Relaxed structures from a DFT study of Pd on Co's site at the basal ⟨a⟩ edge dislocation in Co (P63/mmc)

They can include metastable forms and reference structures, such as a clean host or a free molecule. Learned potentials proposed many of the starting structures, and made any amorphous part.

The defect in the dipole's cell (Co743Pd, net moment 1233.6 μB), relaxed in RPBE with the first 502 atoms held:
744
Lattice="39.1538 0 0 0.0682 24.4975 2.1788 0 0 8.7151" pbc="T T T"
Co 9.427 5.296 0.511
Co 12.111 5.293 0.528
Co 4.012 5.225 0.642
Co 6.728 5.303 0.561
Co 14.832 5.261 0.603
Co 38.115 0.956 0.746
Co 1.569 1.085 0.725
Co 4.181 1.202 0.7
Co 14.694 1.227 0.691
Co 6.795 1.272 0.68
Co 9.428 1.291 0.673
Co 12.07 1.279 0.676
Co 25.227 4.828 0.71
Co 27.77 4.785 0.712
Co 30.311 4.782 0.713
Co 32.853 4.818 0.712
Co 22.678 4.904 0.705
Co 35.397 4.888 0.71
Co 20.113 5.01 0.694
Co 37.952 4.985 0.704
Co 1.378 5.101 0.686
Co 17.511 5.135 0.667
Co 35.516 0.841 0.763
Co 5.88 9.446 0.857
Co 10.704 9.447 0.927
Co 8.297 9.457 0.914
Co 13.114 9.45 0.887
Co 8.098 3.301 1.234
Co 10.758 3.294 1.22
Co 2.815 3.167 1.345
Co 16.056 3.208 1.316
Co 5.452 3.277 1.287
Co 13.414 3.287 1.257
Co 31.605 2.765 1.446
Co 34.178 2.823 1.438
Co 36.756 2.914 1.421
Co 0.197 3.033 1.391
Co 18.688 3.068 1.37
Co 26.546 6.84 1.409
Co 29.05 6.818 1.407
Co 31.555 6.834 1.409
Co 24.046 6.899 1.417
Co 34.058 6.886 1.416
Co 21.556 6.989 1.432
Co 36.555 6.968 1.428
Co 39.034 7.077 1.449
Co 31.516 10.929 1.363
Co 33.972 10.98 1.388
Co 36.426 11.074 1.426
Co 36.335 15.195 1.408
Co 19.091 7.109 1.463
Co 2.326 7.209 1.496
Co 16.668 7.256 1.538
Co 38.873 11.199 1.466
Co 2.159 11.333 1.507
Co 16.831 11.371 1.524
Co 38.774 15.333 1.453
Co 2.073 15.455 1.482
Co 4.541 15.55 1.504
Co 7.018 15.61 1.521
Co 9.498 15.634 1.53
Co 11.977 15.621 1.527
Co 14.454 15.571 1.511
Co 4.726 7.351 1.606
Co 4.603 11.448 1.552
Co 7.053 11.51 1.598
Co 9.497 11.519 1.625
Co 11.937 11.513 1.614
Co 14.385 11.471 1.573
Co 7.105 7.394 1.748
Co 14.284 7.38 1.679
Co 9.499 7.357 1.81
Co 11.901 7.366 1.789
Co 8.084 5.301 2.708
Co 10.768 5.293 2.689
Co 13.466 5.29 2.739
Co 2.685 5.163 2.847
Co 16.184 5.202 2.819
Co 5.364 5.279 2.782
Co 24.104 8.946 2.848
Co 26.58 8.887 2.831
Co 29.059 8.865 2.824
Co 31.539 8.88 2.83
Co 34.017 8.931 2.846
Co 33.962 13.03 2.791
Co 36.408 13.135 2.837
Co 36.248 17.255 2.838
Co 36.815 0.895 2.934
Co 0.264 1.021 2.915
Co 2.875 1.147 2.892
Co 5.487 1.244 2.867
Co 16.001 1.18 2.883
Co 8.109 1.286 2.854
Co 10.75 1.288 2.852
Co 13.384 1.26 2.861
Co 26.499 4.802 2.89
Co 29.041 4.779 2.891
Co 31.582 4.795 2.891
Co 34.124 4.849 2.89
Co 23.953 4.862 2.887
Co 36.673 4.933 2.886
Co 0.084 5.042 2.875
Co 21.398 4.954 2.88
Co 18.818 5.07 2.862
Co 21.639 9.041 2.872
Co 36.488 9.019 2.867
Co 38.945 9.135 2.894
Co 19.189 9.169 2.905
Co 2.234 9.27 2.934
Co 38.848 13.268 2.879
Co 2.138 13.397 2.919
Co 38.682 17.392 2.898
Co 2 17.507 2.923
Co 4.494 17.596 2.936
Co 14.507 17.618 2.94
Co 6.996 17.656 2.944
Co 9.501 17.681 2.947
Co 12.005 17.668 2.946
Co 1.774 21.559 2.94
Co 4.356 21.657 2.92
Co 6.929 21.723 2.91
Co 12.077 21.736 2.91
Co 14.652 21.68 2.919
Co 9.502 21.751 2.907
Co 34.22 0.796 2.95
Co 16.754 9.315 2.956
Co 4.665 9.403 2.997
Co 14.325 9.43 3.032
Co 4.591 13.5 2.958
Co 14.402 13.522 2.971
Co 7.047 13.562 2.987
Co 9.499 13.581 2.998
Co 11.949 13.57 2.994
Co 35.703 21.3 3.024
Co 38.328 21.434 2.974
Co 9.501 9.449 3.107
Co 7.091 9.462 3.068
Co 11.908 9.45 3.091
Co 6.774 3.299 3.437
Co 9.428 3.297 3.399
Co 12.088 3.293 3.412
Co 1.503 3.099 3.549
Co 17.375 3.14 3.523
Co 4.133 3.23 3.496
Co 14.736 3.26 3.465
Co 32.892 2.789 3.622
Co 35.466 2.864 3.609
Co 38.051 2.971 3.586
Co 27.798 6.824 3.586
Co 30.302 6.821 3.586
Co 22.799 6.94 3.602
Co 25.295 6.865 3.591
Co 32.807 6.855 3.591
Co 35.308 6.923 3.6
Co 20.319 7.046 3.622
Co 37.798 7.02 3.615
Co 1.109 7.141 3.646
Co 32.744 10.949 3.552
Co 35.2 11.022 3.585
Co 37.65 11.134 3.625
Co 35.12 15.127 3.555
Co 37.553 15.265 3.612
Co 0.845 15.397 3.647
Co 3.142 19.59 3.646
Co 5.689 19.667 3.643
Co 8.231 19.712 3.642
Co 10.772 19.718 3.642
Co 13.314 19.685 3.644
Co 36.955 23.383 3.635
Co 0.411 23.512 3.613
Co 3.012 23.633 3.595
Co 5.606 23.722 3.579
Co 13.402 23.739 3.573
Co 15.998 23.662 3.589
Co 8.2 23.768 3.565
Co 10.802 23.773 3.561
Co 17.873 7.18 3.671
Co 3.531 7.281 3.721
Co 0.939 11.266 3.665
Co 18.051 11.304 3.68
Co 3.38 11.396 3.708
Co 15.61 11.429 3.727
Co 3.305 15.506 3.672
Co 5.779 15.585 3.692
Co 8.258 15.627 3.706
Co 10.738 15.632 3.709
Co 13.216 15.601 3.699
Co 37.147 19.369 3.677
Co 0.583 19.487 3.654
Co 34.343 23.275 3.661
Co 15.473 7.331 3.782
Co 5.828 11.487 3.755
Co 8.277 11.519 3.794
Co 10.717 11.517 3.803
Co 13.16 11.499 3.775
Co 5.916 7.396 3.861
Co 13.095 7.382 3.925
Co 8.299 7.373 3.97
Co 10.701 7.354 3.988
Co 6.728 5.302 4.919
Co 9.427 5.296 4.868
Co 12.111 5.294 4.886
Co 14.694 1.227 5.049
Co 6.795 1.272 5.037
Co 9.428 1.291 5.031
Co 12.07 1.279 5.034
Co 1.378 5.101 5.043
Co 17.511 5.135 5.024
Co 4.011 5.226 4.999
Co 14.831 5.261 4.96
Co 25.342 8.911 5.017
Co 27.82 8.871 5.004
Co 30.299 8.868 5.004
Co 32.779 8.901 5.016
Co 22.87 8.989 5.038
Co 35.254 8.971 5.035
Co 35.186 13.076 4.993
Co 37.628 13.2 5.037
Co 35.048 17.182 4.961
Co 35.516 0.841 5.121
Co 38.115 0.956 5.104
Co 1.569 1.085 5.083
Co 4.181 1.202 5.058
Co 25.227 4.828 5.067
Co 27.77 4.785 5.07
Co 30.311 4.782 5.07
Co 32.853 4.818 5.07
Co 22.678 4.904 5.063
Co 35.397 4.888 5.068
Co 20.113 5.01 5.052
Co 37.952 4.985 5.061
Co 20.412 9.102 5.065
Co 37.719 9.074 5.058
Co 1.014 9.201 5.09
Co 17.97 9.241 5.106
Co 3.45 9.34 5.14
Co 0.915 13.334 5.078
Co 3.363 13.453 5.117
Co 15.628 13.481 5.131
Co 37.459 17.326 5.054
Co 0.76 17.452 5.092
Co 3.245 17.555 5.109
Co 5.744 17.63 5.119
Co 13.257 17.647 5.123
Co 8.248 17.673 5.125
Co 10.753 17.679 5.126
Co 0.477 21.499 5.134
Co 3.067 21.612 5.108
Co 5.642 21.695 5.093
Co 8.215 21.742 5.087
Co 10.789 21.749 5.087
Co 13.364 21.713 5.092
Co 5.88 9.446 5.214
Co 15.539 9.382 5.171
Co 13.114 9.45 5.245
Co 5.819 13.536 5.153
Co 8.274 13.576 5.174
Co 10.724 13.579 5.176
Co 13.175 13.552 5.164
Co 37.018 21.367 5.176
Co 10.704 9.447 5.285
Co 8.297 9.457 5.272
Co 5.452 3.278 5.645
Co 8.099 3.301 5.591
Co 10.759 3.294 5.577
Co 13.414 3.287 5.615
Co 0.197 3.033 5.748
Co 18.688 3.068 5.727
Co 2.815 3.167 5.703
Co 16.056 3.208 5.674
Co 31.516 10.929 5.72
Co 33.972 10.98 5.746
Co 6.902 23.75 5.75
Co 9.5 23.775 5.739
Co 12.103 23.761 5.744
Co 31.605 2.765 5.803
Co 34.178 2.823 5.795
Co 36.756 2.914 5.778
Co 26.546 6.84 5.767
Co 29.05 6.818 5.765
Co 31.555 6.834 5.767
Co 24.046 6.899 5.774
Co 34.058 6.886 5.774
Co 21.556 6.989 5.789
Co 36.555 6.968 5.786
Co 19.091 7.109 5.82
Co 39.034 7.077 5.806
Co 36.426 11.074 5.784
Co 38.873 11.199 5.823
Co 36.335 15.195 5.766
Co 38.774 15.333 5.81
Co 2.073 15.455 5.839
Co 38.447 19.429 5.842
Co 1.865 19.542 5.828
Co 4.416 19.633 5.823
Co 6.96 19.694 5.821
Co 9.501 19.72 5.82
Co 12.043 19.706 5.822
Co 14.587 19.655 5.824
Co 35.649 23.324 5.827
Co 38.261 23.447 5.803
Co 1.712 23.575 5.783
Co 4.309 23.683 5.766
Co 14.7 23.706 5.76
Co 2.326 7.209 5.854
Co 16.668 7.256 5.895
Co 2.159 11.333 5.865
Co 4.603 11.448 5.91
Co 16.831 11.371 5.882
Co 14.385 11.471 5.93
Co 4.541 15.55 5.861
Co 7.018 15.61 5.879
Co 9.498 15.634 5.888
Co 11.977 15.621 5.884
Co 14.454 15.571 5.869
Co 35.831 19.305 5.878
Co 4.726 7.352 5.964
Co 14.284 7.38 6.036
Co 7.053 11.51 5.956
Co 9.497 11.519 5.982
Co 11.937 11.513 5.972
Co 7.105 7.393 6.106
Co 11.901 7.366 6.147
Co 9.498 7.357 6.167
Co 10.768 5.293 7.047
Co 5.364 5.28 7.14
Co 8.084 5.301 7.065
Co 13.467 5.29 7.097
Co 33.962 13.03 7.148
Co 2.875 1.147 7.249
Co 5.487 1.244 7.225
Co 16.001 1.18 7.24
Co 8.109 1.286 7.211
Co 10.75 1.288 7.21
Co 13.385 1.26 7.218
Co 26.499 4.802 7.247
Co 29.041 4.779 7.249
Co 31.582 4.795 7.249
Co 34.124 4.849 7.248
Co 23.953 4.862 7.244
Co 36.673 4.933 7.244
Co 0.084 5.042 7.233
Co 21.398 4.954 7.237
Co 18.818 5.07 7.22
Co 2.685 5.163 7.205
Co 16.184 5.202 7.176
Co 24.104 8.946 7.205
Co 26.58 8.887 7.188
Co 29.059 8.865 7.181
Co 31.539 8.88 7.188
Co 34.017 8.931 7.204
Co 21.639 9.041 7.229
Co 36.488 9.019 7.225
Co 36.408 13.135 7.194
Co 38.848 13.268 7.237
Co 36.248 17.255 7.195
Co 34.22 0.796 7.308
Co 36.815 0.895 7.292
Co 0.264 1.021 7.273
Co 38.945 9.135 7.252
Co 19.189 9.169 7.262
Co 2.234 9.27 7.291
Co 16.754 9.314 7.314
Co 2.138 13.397 7.276
Co 4.591 13.5 7.315
Co 14.402 13.522 7.328
Co 7.047 13.562 7.345
Co 38.682 17.392 7.256
Co 2 17.507 7.28
Co 4.494 17.596 7.293
Co 14.507 17.618 7.297
Co 6.996 17.656 7.302
Co 9.501 17.681 7.305
Co 12.005 17.668 7.304
Co 38.328 21.434 7.332
Co 1.774 21.558 7.298
Co 4.356 21.658 7.278
Co 6.929 21.723 7.268
Co 12.077 21.736 7.267
Co 14.652 21.68 7.276
Co 9.502 21.751 7.265
Co 4.665 9.403 7.354
Co 14.325 9.43 7.389
Co 7.091 9.461 7.426
Co 11.908 9.45 7.449
Co 9.499 13.581 7.356
Co 11.949 13.57 7.351
Co 35.703 21.3 7.382
Co 9.501 9.449 7.464
Co 6.773 3.299 7.794
Co 9.428 3.296 7.756
Co 12.088 3.293 7.769
Co 14.736 3.26 7.823
Co 38.051 2.971 7.944
Co 1.503 3.099 7.906
Co 17.375 3.14 7.881
Co 4.133 3.23 7.853
Co 27.798 6.824 7.944
Co 30.302 6.821 7.944
Co 25.295 6.865 7.948
Co 32.807 6.855 7.948
Co 32.744 10.949 7.909
Co 35.2 11.022 7.943
Co 35.12 15.127 7.912
Co 5.605 23.722 7.937
Co 13.402 23.739 7.93
Co 15.998 23.662 7.947
Co 8.2 23.768 7.922
Co 10.802 23.773 7.919
Co 32.892 2.789 7.979
Co 35.466 2.864 7.967
Co 22.799 6.94 7.959
Co 35.308 6.923 7.958
Co 20.319 7.046 7.98
Co 37.798 7.02 7.973
Co 1.109 7.141 8.003
Co 17.873 7.18 8.028
Co 37.65 11.134 7.982
Co 0.939 11.266 8.022
Co 18.051 11.304 8.037
Co 37.553 15.265 7.969
Co 0.845 15.397 8.005
Co 3.305 15.506 8.03
Co 5.779 15.585 8.049
Co 37.147 19.368 8.035
Co 0.583 19.487 8.012
Co 3.142 19.59 8.003
Co 5.689 19.667 8
Co 8.231 19.712 7.999
Co 10.772 19.718 8
Co 13.314 19.685 8.001
Co 34.343 23.275 8.018
Co 36.955 23.383 7.993
Co 0.411 23.512 7.971
Co 3.012 23.633 7.953
Co 3.531 7.281 8.078
Co 15.473 7.33 8.139
Co 3.38 11.396 8.066
Co 15.61 11.429 8.085
Co 5.828 11.487 8.112
Co 13.16 11.5 8.132
Co 8.258 15.627 8.063
Co 10.738 15.632 8.067
Co 13.216 15.601 8.056
Co 5.916 7.397 8.218
Co 8.276 11.519 8.152
Co 10.717 11.517 8.16
Co 8.298 7.372 8.327
Co 10.701 7.354 8.346
Co 13.095 7.382 8.282
Co 35.186 13.076 9.35
Co 35.048 17.182 9.318
Co 25.342 8.911 9.374
Co 27.82 8.871 9.362
Co 30.299 8.868 9.361
Co 32.779 8.901 9.373
Co 22.87 8.989 9.395
Co 35.254 8.971 9.392
Co 20.412 9.102 9.423
Co 37.719 9.074 9.416
Co 1.014 9.201 9.448
Co 37.628 13.2 9.395
Co 0.915 13.334 9.435
Co 37.459 17.326 9.411
Co 0.76 17.452 9.449
Co 5.642 21.695 9.45
Co 8.215 21.742 9.444
Co 10.789 21.749 9.444
Co 13.364 21.713 9.449
Co 17.97 9.241 9.464
Co 3.45 9.34 9.498
Co 15.539 9.382 9.529
Co 3.363 13.453 9.475
Co 5.819 13.536 9.511
Co 15.628 13.481 9.489
Co 8.274 13.576 9.531
Co 10.724 13.579 9.534
Co 13.175 13.551 9.521
Co 3.245 17.555 9.466
Co 5.744 17.63 9.477
Co 13.257 17.647 9.48
Co 8.248 17.673 9.482
Co 10.753 17.679 9.484
Co 37.018 21.367 9.533
Co 0.477 21.499 9.492
Co 3.066 21.612 9.465
Co 1.712 23.575 10.14
Co 4.309 23.683 10.124
Co 6.902 23.75 10.108
Co 14.7 23.706 10.117
Co 9.5 23.776 10.097
Co 12.103 23.761 10.102
Co 35.831 19.305 10.236
Co 38.447 19.429 10.2
Co 1.865 19.542 10.185
Co 4.416 19.632 10.18
Co 6.96 19.694 10.178
Co 9.501 19.72 10.178
Co 12.043 19.706 10.179
Co 14.587 19.655 10.181
Co 35.649 23.324 10.184
Co 38.261 23.447 10.16
Co 19.922 0.989 0.741
Co 17.307 1.122 0.717
Co 27.727 0.738 0.793
Co 30.33 0.73 0.792
Co 25.127 0.776 0.779
Co 32.925 0.764 0.779
Co 22.529 0.869 0.761
Co 24.243 15.049 1.342
Co 23.881 2.838 1.432
Co 26.456 2.774 1.444
Co 29.032 2.751 1.447
Co 21.294 2.941 1.408
Co 26.616 10.933 1.365
Co 29.067 10.916 1.357
Co 24.161 10.992 1.392
Co 21.71 11.096 1.435
Co 21.821 15.229 1.414
Co 19.269 11.234 1.478
Co 19.378 15.365 1.459
Co 16.924 15.484 1.488
Co 29.08 17.142 2.545
Co 26.678 17.123 2.591
Co 31.478 17.114 2.586
Co 29.071 12.979 2.729
Co 31.512 12.982 2.748
Co 24.282 17.039 2.739
Co 33.857 17.12 2.712
Co 24.179 13.034 2.798
Co 26.629 12.978 2.752
Co 21.733 13.155 2.838
Co 21.908 17.288 2.848
Co 23.829 0.814 2.949
Co 21.225 0.925 2.929
Co 18.615 1.057 2.908
Co 19.296 13.301 2.887
Co 16.854 13.429 2.931
Co 19.472 17.423 2.901
Co 16.999 17.534 2.926
Co 17.229 21.589 2.934
Co 26.425 0.748 2.967
Co 29.029 0.728 2.974
Co 31.629 0.741 2.966
Co 22.454 21.32 3.023
Co 19.826 21.468 2.966
Co 27.774 21.215 3.131
Co 30.423 21.203 3.125
Co 33.069 21.209 3.079
Co 25.108 21.256 3.126
Co 27.873 15.047 3.434
Co 30.279 15.044 3.435
Co 27.843 10.92 3.538
Co 30.291 10.919 3.537
Co 25.462 15.039 3.493
Co 32.692 15.041 3.483
Co 25.169 2.801 3.617
Co 27.744 2.757 3.624
Co 30.32 2.754 3.626
Co 22.59 2.885 3.599
Co 19.994 3.002 3.569
Co 22.933 11.039 3.592
Co 25.389 10.957 3.555
Co 20.488 11.163 3.636
Co 23.019 15.127 3.57
Co 20.597 15.296 3.618
Co 15.858 19.616 3.646
Co 21.209 23.414 3.626
Co 18.597 23.547 3.606
Co 18.151 15.428 3.654
Co 15.69 15.532 3.679
Co 34.495 19.244 3.731
Co 20.992 19.398 3.669
Co 18.411 19.518 3.653
Co 26.458 23.23 3.675
Co 29.098 23.218 3.683
Co 31.731 23.221 3.678
Co 23.824 23.292 3.654
Co 23.641 19.239 3.777
Co 29.108 19.203 3.848
Co 31.78 19.196 3.812
Co 26.46 19.217 3.855
Co 27.88 17.131 4.733
Co 30.283 17.133 4.734
Co 25.487 17.126 4.816
Co 32.669 17.099 4.818
Co 27.851 12.979 4.913
Co 30.291 12.979 4.913
Co 32.737 12.998 4.946
Co 25.402 13.003 4.954
Co 22.956 13.09 5.002
Co 20.516 13.229 5.042
Co 23.102 17.185 4.983
Co 30.33 0.729 5.149
Co 25.127 0.777 5.135
Co 32.926 0.764 5.137
Co 22.526 0.866 5.117
Co 19.92 0.991 5.097
Co 17.307 1.123 5.074
Co 18.076 13.368 5.088
Co 20.694 17.356 5.061
Co 18.238 17.482 5.095
Co 15.754 17.579 5.112
Co 18.523 21.533 5.126
Co 15.938 21.639 5.103
Co 27.728 0.733 5.15
Co 34.387 21.243 5.23
Co 23.769 21.262 5.24
Co 21.13 21.399 5.165
Co 26.438 21.214 5.306
Co 29.096 21.206 5.31
Co 31.749 21.199 5.285
Co 26.668 15.038 5.629
Co 29.075 15.05 5.608
Co 31.484 15.037 5.633
Co 26.616 10.932 5.721
Co 29.066 10.918 5.714
Co 24.161 10.991 5.749
Co 24.246 15.092 5.704
Co 33.905 15.071 5.697
Co 29.032 2.75 5.804
Co 23.881 2.838 5.789
Co 26.457 2.773 5.8
Co 21.294 2.94 5.765
Co 21.709 11.098 5.793
Co 19.269 11.234 5.836
Co 21.811 15.215 5.777
Co 19.376 15.364 5.817
Co 16.922 15.483 5.847
Co 19.696 19.461 5.836
Co 17.132 19.57 5.827
Co 25.137 23.252 5.845
Co 22.516 23.354 5.816
Co 19.901 23.482 5.794
Co 17.295 23.609 5.776
Co 22.291 19.328 5.865
Co 27.776 23.219 5.858
Co 30.416 23.212 5.86
Co 33.039 23.241 5.85
Co 25.029 19.228 5.951
Co 27.771 19.2 6.018
Co 30.435 19.2 6.017
Co 33.137 19.204 5.951
Co 26.688 17.106 6.931
Co 29.083 17.146 6.905
Co 31.48 17.114 6.943
Co 26.634 12.978 7.105
Co 29.072 12.98 7.087
Co 31.513 12.982 7.105
Co 33.858 17.119 7.069
Co 24.313 17.158 7.082
Co 24.174 13.037 7.152
Co 21.734 13.161 7.201
Co 19.297 13.301 7.245
Co 21.911 17.28 7.207
Co 26.426 0.749 7.321
Co 29.031 0.729 7.33
Co 31.629 0.742 7.323
Co 23.826 0.814 7.304
Co 21.224 0.928 7.287
Co 18.615 1.058 7.266
Co 16.854 13.429 7.289
Co 19.474 17.423 7.26
Co 16.999 17.534 7.283
Co 19.819 21.472 7.322
Co 17.228 21.59 7.291
Co 25.102 21.216 7.45
Co 33.069 21.209 7.437
Co 22.43 21.344 7.365
Co 27.774 21.208 7.482
Co 30.426 21.204 7.481
Co 25.459 15.021 7.827
Co 27.872 15.048 7.796
Co 30.28 15.044 7.792
Co 32.692 15.041 7.84
Co 19.994 3.003 7.928
Co 27.842 10.92 7.895
Co 30.291 10.919 7.894
Co 22.934 11.038 7.948
Co 25.388 10.956 7.91
Co 23.035 15.157 7.921
Co 25.169 2.8 7.975
Co 27.745 2.757 7.982
Co 30.32 2.754 7.983
Co 22.589 2.885 7.958
Co 20.489 11.164 7.993
Co 20.599 15.295 7.977
Co 18.153 15.428 8.011
Co 15.69 15.532 8.037
Co 23.573 19.289 8.03
Co 20.979 19.4 8.027
Co 18.409 19.518 8.01
Co 15.857 19.615 8.004
Co 26.454 23.228 8.028
Co 29.096 23.213 8.04
Co 31.731 23.222 8.036
Co 23.824 23.295 8.006
Co 21.204 23.42 7.985
Co 18.596 23.549 7.963
Co 26.452 19.195 8.13
Co 34.495 19.244 8.089
Co 29.106 19.206 8.208
Co 31.78 19.196 8.168
Co 27.882 17.149 9.094
Co 30.284 17.132 9.092
Co 25.516 16.99 9.162
Co 32.669 17.099 9.176
Co 25.407 12.997 9.306
Co 27.854 12.974 9.269
Co 30.292 12.978 9.27
Co 32.737 12.998 9.304
Co 23.129 17.222 9.33
Co 22.951 13.087 9.352
Co 20.516 13.233 9.402
Co 18.076 13.369 9.446
Co 20.702 17.356 9.417
Co 18.241 17.482 9.452
Co 15.755 17.579 9.47
Co 21.123 21.406 9.523
Co 18.521 21.533 9.484
Co 15.938 21.639 9.461
Co 26.465 21.247 9.63
Co 31.749 21.2 9.642
Co 34.387 21.243 9.587
Co 23.739 21.312 9.566
Co 29.104 21.211 9.668
Co 26.676 15.024 9.999
Co 31.485 15.037 9.991
Co 29.077 15.05 9.963
Co 33.905 15.071 10.054
Co 17.295 23.61 10.134
Co 22.274 19.339 10.216
Co 19.692 19.461 10.197
Co 17.132 19.57 10.185
Co 27.78 23.222 10.219
Co 30.418 23.215 10.219
Co 33.04 23.242 10.208
Co 25.139 23.259 10.199
Co 22.51 23.353 10.181
Co 19.898 23.484 10.153
Pd 25.011 19.195 10.292
Co 33.138 19.204 10.309
Co 27.786 19.215 10.378
Co 30.441 19.2 10.374
